Relaxed surfaces of TiMo2O7F2 (C2/c)

Miller indices refer to the conventional cell with roughly a = 9.0 Å, b = 5.4 Å, c = 13.0 Å, beta = 87.8°. A slab's termination, or an adsorbate's site, needn't be the most stable one. Unless it was free, the lattice is the bulk crystal's, which may come from another functional.

A (001) slab (8 F, 8 Mo, 28 O and 4 Ti atoms), relaxed in r2SCAN+rVV10 with the first 22 atoms held:
48
Lattice="5.1629 0 0 0.2278 9.0701 0 0 0 27.8537" pbc="T T F"
O 4.965 1.405 11.717
O 1.703 3.294 11.685
O 2.498 5.94 11.717
O 4.399 7.829 11.685
O 4.304 3.988 11.871
O 1.837 8.523 11.871
Mo 0.31 2.815 12.613
Mo 3.005 7.35 12.613
O 1.303 1.899 13.927
F 3.858 2.486 13.92
F 0.597 4.424 13.934
O 3.998 6.434 13.927
F 1.391 7.021 13.92
F 3.292 8.959 13.934
Mo 2.582 1.465 15.241
Mo 5.277 6 15.241
O 4.171 0.999 15.983
O 1.703 5.534 15.983
O 1.586 0.345 16.137
O 4.281 4.88 16.137
O 2.337 2.918 16.169
O 5.032 7.453 16.169
O 2.844 1.425 7.172
F 0.928 6.798 7.202
F 4.776 4.759 7.346
Mo 0.368 5.825 8.681
Mo 2.874 1.377 8.846
O 1.47 4.654 9.321
O 3.915 0.044 9.379
O 1.219 1.033 9.475
O 3.5 2.947 9.512
O 3.998 5.685 9.598
O 0.938 7.296 9.637
Ti 0.536 8.842 10.585
Ti 3.032 4.373 10.652
Ti 5.311 9.042 17.183
Ti 2.751 4.811 17.292
O 3.171 6.238 18.158
O 0.593 1.569 18.302
O 3.919 8.83 18.336
O 1.159 4.319 18.486
O 3.68 3.429 18.577
O 1.06 7.815 18.559
Mo 0.132 3.047 19.071
Mo 2.655 7.86 19.304
F 2.151 0.382 20.275
O 2.871 6.878 20.655
F 0.23 2.909 20.885

A (100) slab (12 F, 12 Mo, 42 O and 6 Ti atoms), relaxed in r2SCAN+rVV10 with the first 36 atoms held:
72
Lattice="5.2755 0 0 0 13.154 0 0 0 29.5988" pbc="T T F"
Mo 0.06 4.339 11.746
Mo 5.216 10.916 11.746
O 2.286 0.964 11.784
O 2.99 7.541 11.784
F 3.805 2.994 12.26
F 1.471 9.571 12.26
F 1.167 2.978 12.905
F 4.108 9.555 12.905
Mo 2.697 1.632 13.419
O 4.924 5.008 13.382
Mo 2.578 8.209 13.419
O 0.352 11.585 13.382
O 4.169 0.724 13.663
O 1.107 7.301 13.663
O 1.574 0.662 14.329
O 3.702 7.239 14.329
O 2.977 2.885 14.799
Ti 0 6.173 14.799
O 2.298 9.462 14.799
Ti 0 12.75 14.799
O 1.574 5.108 15.27
O 3.702 11.685 15.27
O 4.169 5.045 15.936
O 1.107 11.622 15.936
O 4.924 0.762 16.217
Mo 2.697 4.137 16.179
O 0.352 7.339 16.217
Mo 2.578 10.714 16.179
F 1.167 2.792 16.694
F 4.108 9.369 16.694
F 3.805 2.776 17.338
F 1.471 9.353 17.338
O 2.286 4.806 17.815
O 2.99 11.383 17.815
Mo 0.06 1.43 17.853
Mo 5.216 8.007 17.853
O 5.122 2.403 7.577
O 0.154 8.98 7.577
Mo 4.929 1.84 9.133
Mo 0.347 8.417 9.133
O 3.887 0.277 9.255
O 1.191 0.758 9.27
O 1.389 6.854 9.255
O 4.085 7.335 9.27
F 3.282 2.726 9.508
F 1.994 9.303 9.508
Ti 2.861 6.518 10.293
Ti 2.415 13.095 10.293
O 0.368 2.978 10.427
O 4.907 9.555 10.427
O 4.108 5.13 10.743
O 1.168 11.707 10.743
O 1.475 5.276 11.399
O 3.801 11.853 11.399
O 1.475 0.493 18.2
O 3.801 7.07 18.2
O 4.108 0.639 18.856
O 1.168 7.216 18.856
O 0.368 2.792 19.172
O 4.907 9.369 19.172
Ti 2.415 5.829 19.306
Ti 2.861 12.406 19.306
F 3.282 3.044 20.091
F 1.994 9.621 20.091
O 1.191 5.012 20.329
O 3.887 5.492 20.344
O 4.085 11.589 20.329
O 1.389 12.069 20.344
Mo 4.929 3.93 20.466
Mo 0.347 10.507 20.466
O 5.122 3.366 22.022
O 0.154 9.943 22.022

A (001) slab (8 F, 8 Mo, 28 O and 4 Ti atoms), relaxed in r2SCAN+rVV10 with the first 22 atoms held:
48
Lattice="5.1629 0 0 0.2278 9.0701 0 0 0 27.8403" pbc="T T F"
O 4.965 1.405 11.71
O 1.703 3.294 11.678
O 2.498 5.94 11.71
O 4.399 7.829 11.678
O 4.304 3.988 11.864
O 1.837 8.523 11.864
Mo 0.31 2.815 12.606
Mo 3.005 7.35 12.606
O 1.303 1.899 13.92
F 3.858 2.486 13.913
F 0.597 4.424 13.927
O 3.998 6.434 13.92
F 1.391 7.021 13.913
F 3.292 8.959 13.927
Mo 2.582 1.465 15.234
Mo 5.277 6 15.234
O 4.171 0.999 15.976
O 1.703 5.534 15.976
O 1.586 0.345 16.13
O 4.281 4.88 16.13
O 2.337 2.918 16.162
O 5.032 7.453 16.162
F 2.797 1.477 7.003
O 5.071 5.391 7.129
F 2.154 6.613 7.694
Mo 0.668 5.831 8.556
Mo 2.795 1.424 8.83
O 1.594 4.492 9.256
O 3.741 0.112 9.401
O 1.18 1.191 9.455
O 3.565 2.833 9.477
O 0.775 7.532 9.487
O 4.233 5.541 9.643
Ti 3.133 4.514 10.579
Ti 0.508 8.832 10.643
Ti 2.61 4.502 17.181
Ti 0.056 0.278 17.281
O 0.474 1.706 18.153
O 1.215 4.295 18.323
O 3.285 6.101 18.297
O 3.856 8.851 18.477
O 3.519 3.28 18.561
O 1.213 7.965 18.569
Mo 2.827 7.582 19.063
Mo 5.118 3.319 19.298
F 4.854 4.915 20.267
O 0.168 2.342 20.653
F 2.925 7.446 20.877

A (112) slab (12 F, 12 Mo, 42 O and 6 Ti atoms), relaxed in r2SCAN+rVV10 with the first 30 atoms held:
72
Lattice="5.1629 0 0 -0.7421 15.795 0 0 0 26.0066" pbc="T T F"
F 2.837 2.367 11.142
O 2.598 7.52 11.079
F 4.338 10.215 11.092
O 2.437 12.9 11.123
O 3.995 15.477 11.111
O 4.577 5.063 11.155
O 1.381 0.893 12.649
O 0.654 8.635 12.694
O 0.537 13.975 12.677
F 0.935 3.431 12.762
O 0.937 11.336 12.761
Mo 1.93 12.937 12.793
Mo 4.822 5.097 12.879
O 1.248 5.973 12.854
Ti 2.24 7.549 13.003
Ti -0.713 15.447 13.003
Mo -0.342 10.002 13.128
Mo 2.549 2.161 13.213
O 3.543 3.762 13.246
O 3.232 9.126 13.152
F 3.544 11.667 13.245
O 3.943 1.123 13.33
O 3.825 6.463 13.313
O 3.098 14.206 13.357
O 2.042 2.198 14.884
F 0.141 4.883 14.914
O 1.881 7.579 14.928
O -0.097 10.036 14.852
F 1.643 12.732 14.865
O -0.258 15.417 14.896
O -0.169 10.123 7.244
O 2.028 2.452 7.374
F 0.273 0.049 7.547
O 3.098 8.784 8.592
O 0.912 6.493 8.74
O 3.127 11.403 8.812
O 3.305 14.129 8.789
O 4.068 3.488 8.854
O 3.549 6.119 8.885
Mo 4.644 10.37 8.853
Mo 2.395 2.525 8.994
F 3.582 0.919 9.074
O 0.586 11.704 9.225
Ti -0.156 4.92 9.337
Mo 2.385 7.366 9.325
Ti 2.162 12.894 9.309
Mo -0.581 15.468 9.389
O 1.465 4.011 9.513
F 0.609 8.908 9.549
O 0.751 14.345 9.477
O 1.088 1.276 9.6
O 3.392 13.822 16.406
O 3.729 0.753 16.529
F 3.87 6.191 16.458
O 3.015 11.088 16.494
Mo 4.318 15.426 16.618
Ti 2.318 2.204 16.697
Mo 2.095 7.732 16.681
Ti 4.636 10.179 16.67
O 3.893 3.394 16.781
F 0.898 14.179 16.933
Mo 2.084 12.574 17.013
O 0.931 8.979 17.121
O 1.174 0.97 17.218
O 1.352 3.695 17.194
Mo -0.164 4.729 17.153
O 0.411 11.61 17.153
O 3.567 8.605 17.266
O 1.382 6.315 17.415
F 4.207 15.049 18.459
O 2.452 12.646 18.633
O 4.649 4.975 18.762

A (001) slab (8 F, 8 Mo, 28 O and 4 Ti atoms), relaxed in r2SCAN+rVV10 with the first 22 atoms held:
48
Lattice="5.2755 0 0 0 8.8764 0 0 0 27.8537" pbc="T T F"
O 3.702 0.219 11.685
O 1.107 0.888 11.717
O 1.064 4.657 11.685
O 3.744 5.326 11.717
O 2.99 2.776 11.871
O 0.352 7.214 11.871
Mo 2.578 1.172 12.613
Mo 5.216 5.61 12.613
F 4.108 1.747 13.934
F 1.471 2.392 13.92
O 4.936 4.289 13.927
F 1.471 6.186 13.934
F 4.108 6.83 13.92
O 2.298 8.727 13.927
Mo 5.216 2.967 15.241
Mo 2.578 7.405 15.241
O 0.352 1.363 15.983
O 2.99 5.802 15.983
O 3.744 3.251 16.137
O 1.107 7.69 16.137
O 1.064 3.92 16.169
O 3.702 8.358 16.169
F 0.073 2.88 7.032
O 3.072 7.57 7.152
F 0.793 6.43 7.796
Mo 2.375 7.094 8.598
Mo 0.118 2.656 8.845
O 4.683 1.15 9.276
O 2.408 5.349 9.314
O 1.442 8.384 9.432
O 1.744 2.764 9.476
O 4.426 3.836 9.648
O 4.006 7.41 9.645
Ti 5.13 8.418 10.563
Ti 2.655 4.171 10.676
Ti 0.018 8.845 17.178
Ti 2.492 4.597 17.29
O 1.788 0.304 18.205
O 1.368 5.605 18.208
O 4.381 1.375 18.378
O 4.08 4.631 18.421
O 5.046 7.666 18.54
O 2.045 2.989 18.578
Mo 2.756 1.483 19.009
Mo 5.013 5.922 19.256
F 3.43 6.586 20.057
O 0.435 5.445 20.702
F 2.711 1.259 20.822

A (112) slab (12 F, 12 Mo, 42 O and 6 Ti atoms), relaxed in r2SCAN+rVV10 with the first 30 atoms held:
72
Lattice="5.1629 0 0 -0.7421 15.795 0 0 0 26.068" pbc="T T F"
O 2.042 2.198 11.142
O -0.097 10.036 11.11
F 1.643 12.732 11.123
F 0.141 4.883 11.172
O 1.881 7.579 11.185
O -0.258 15.417 11.154
O 3.746 0.697 12.708
O 3.849 3.409 12.68
O 3.122 11.151 12.724
F 3.403 5.948 12.792
O 3.405 13.852 12.791
Mo 4.398 15.454 12.824
Mo 2.126 7.613 12.909
O 3.715 8.489 12.885
Ti 2.497 2.168 13.034
Ti -0.456 10.066 13.034
Mo -0.146 4.678 13.244
O 0.537 11.642 13.183
Mo 2.125 12.518 13.159
O 0.847 6.279 13.277
O 1.13 8.98 13.344
F 0.849 14.184 13.276
O 1.145 0.927 13.388
O 1.248 3.64 13.36
O 2.952 2.138 14.926
O 4.51 4.715 14.914
F 2.609 7.4 14.945
O 2.371 12.552 14.883
F 4.11 15.248 14.896
O 4.349 10.095 14.958
O 4.641 4.99 7.147
O 2.433 12.698 7.265
F 4.35 10.48 7.589
O 1.48 0.971 8.566
Mo 4.917 5.042 8.788
O 1.244 6.005 8.804
O 3.208 3.641 8.93
O 0.744 8.595 8.865
Mo 2.103 12.859 8.885
O 0.69 14.026 8.866
F 0.621 3.345 9.101
O 1.098 11.272 9.07
O 3.286 14.329 9.21
O 3.288 9.016 9.328
Mo -0.217 9.994 9.306
Ti -0.474 15.4 9.325
O 3.753 6.331 9.375
Ti 2.334 7.523 9.411
O 4.082 1.138 9.523
Mo 2.606 2.083 9.469
F 3.626 11.786 9.645
F 0.626 8.346 16.423
O 0.912 3.198 16.545
Mo 2.388 2.253 16.599
Ti 4.726 4.731 16.743
O 0.964 11.115 16.74
Ti 1.918 12.608 16.657
O 0.499 13.8 16.693
Mo 4.469 10.137 16.762
O 0.966 5.803 16.858
F 4.373 0.991 16.967
O 3.153 8.86 16.998
O 1.786 0.695 17.138
O 3.561 6.105 17.202
Mo 2.149 7.273 17.183
O 3.508 11.536 17.203
O 3.008 14.126 17.264
Mo -0.665 15.09 17.28
O 3.514 3.366 17.502
F -0.098 9.651 18.479
O 1.819 7.433 18.803
O -0.389 15.141 18.921

A (001) slab (16 F, 16 Mo, 56 O and 8 Ti atoms), relaxed in r2SCAN+rVV10 with the first 54 atoms held:
96
Lattice="5.1629 0 0 0.2278 9.0701 0 0 0 40.9941" pbc="T T F"
O 1.303 1.899 13.927
F 3.858 2.486 13.92
F 0.597 4.424 13.934
O 3.998 6.434 13.927
F 1.391 7.021 13.92
F 3.292 8.959 13.934
Mo 2.582 1.465 15.241
Mo 5.277 6 15.241
O 4.171 0.999 15.983
O 1.703 5.534 15.983
O 1.586 0.345 16.137
O 4.281 4.88 16.137
O 2.337 2.918 16.169
O 5.032 7.453 16.169
Ti 0 0 17.212
Ti 2.695 4.535 17.212
O 0.359 1.617 18.255
O 1.11 4.19 18.287
O 3.054 6.152 18.255
O 3.805 8.725 18.287
O 3.688 3.536 18.441
O 1.22 8.071 18.441
Mo 0.113 3.07 19.183
Mo 2.809 7.606 19.183
F 2.098 0.111 20.49
F 4 2.049 20.504
O 1.393 2.636 20.497
F 4.794 4.646 20.49
F 1.532 6.584 20.504
O 4.088 7.171 20.497
Mo 2.386 1.72 21.811
Mo 5.081 6.255 21.811
O 3.554 0.547 22.553
O 1.086 5.082 22.553
O 0.992 1.241 22.739
O 2.893 3.13 22.707
O 3.687 5.776 22.739
O 0.425 7.665 22.707
Ti 4.906 0.153 23.782
Ti 2.438 4.688 23.782
O 1.189 3.6 24.825
O 3.884 8.135 24.825
O 4.451 1.71 24.857
O 1.983 6.245 24.857
O 3.79 4.294 25.011
O 1.322 8.829 25.011
Mo 4.958 3.121 25.753
Mo 2.491 7.656 25.753
F 2.55 0.195 27.074
O 0.788 2.205 27.067
F 3.344 2.792 27.061
F 5.246 4.73 27.074
O 3.484 6.74 27.067
F 0.876 7.327 27.061
O 2.85 1.442 7.175
F 0.909 6.792 7.16
F 4.761 4.74 7.323
Mo 0.349 5.823 8.641
Mo 2.852 1.401 8.849
O 1.453 4.675 9.297
O 3.877 0.063 9.4
O 1.182 1.062 9.45
O 3.487 2.969 9.508
O 3.982 5.721 9.566
O 0.934 7.314 9.59
Ti 0.541 8.827 10.541
Ti 3.056 4.409 10.657
O 1.705 3.285 11.636
O 4.912 1.42 11.707
O 2.402 5.951 11.71
O 4.399 7.805 11.677
O 1.85 8.591 11.823
O 4.318 4.074 11.853
Mo 0.33 2.785 12.603
Mo 2.992 7.351 12.601
Mo 2.046 1.814 28.429
Mo 4.778 6.289 28.359
O 1.24 5.9 29.109
O 3.719 1.356 29.156
O 1.121 0.619 29.337
O 3.86 5.11 29.307
O 4.475 7.748 29.3
O 1.807 3.236 29.374
Ti 4.562 0.27 30.326
Ti 2.286 5.168 30.431
O 2.707 6.585 31.293
O 3.195 0.087 31.509
O 0.094 1.884 31.456
O 0.702 4.644 31.612
O 3.212 3.778 31.723
O 0.563 8.11 31.703
Mo 4.827 3.38 32.204
Mo 2.146 8.188 32.464
F 1.626 0.693 33.448
O 2.364 7.177 33.792
F 4.932 3.254 34.019
